Relaxed point defects in MoPd2 (Immm)

Each is one defect in a periodic cell, named by the atoms that it adds and removes. Nearby atoms may have rearranged, and its site needn't be the most stable one. Unless it was free, the lattice is the bulk crystal's, which may come from another functional.

One Mo vacancy (Mo15Pd32, net moment 1.1 μB), relaxed in r2SCAN:
47
Lattice="-5.4791 7.8995 0 -5.4791 -7.8995 0 5.4791 0 8.2072" pbc="T T T"
Mo -5.479 -3.994 0
Mo -2.74 -3.95 0
Mo -8.202 0 0
Mo -5.479 0 0
Mo -2.756 0 0
Mo -2.74 3.95 0
Mo -5.479 3.994 0
Pd -4.111 -5.947 1.352
Pd -6.851 -1.985 1.358
Pd -4.108 -1.985 1.358
Pd -1.368 -1.953 1.352
Pd -6.851 1.985 1.358
Pd -4.108 1.985 1.358
Pd -1.368 1.953 1.352
Pd -4.111 5.947 1.352
Pd -5.479 -3.969 2.737
Pd -2.74 -3.95 2.744
Pd -8.221 0 2.746
Pd -5.479 0 2.719
Pd -2.737 0 2.746
Pd -2.74 3.95 2.744
Pd -5.479 3.969 2.737
Pd 0 0 2.783
Mo -6.781 -1.974 4.11
Mo -4.177 -1.974 4.11
Mo -1.302 -1.974 4.098
Mo 1.302 -1.974 4.098
Mo -6.781 1.974 4.11
Mo -4.177 1.974 4.11
Mo -1.302 1.974 4.098
Mo 1.302 1.974 4.098
Pd -5.479 0 5.424
Pd 0 -3.969 5.47
Pd -2.74 -3.95 5.463
Pd -2.742 0 5.461
Pd 0 0 5.488
Pd 2.742 0 5.461
Pd -2.74 3.95 5.463
Pd 0 3.969 5.47
Pd -1.372 -1.985 6.849
Pd 1.372 -1.985 6.849
Pd -1.372 1.985 6.849
Pd 1.372 1.985 6.849
Pd -1.368 -5.947 6.856
Pd -4.111 -1.953 6.856
Pd -4.111 1.953 6.856
Pd -1.368 5.947 6.856
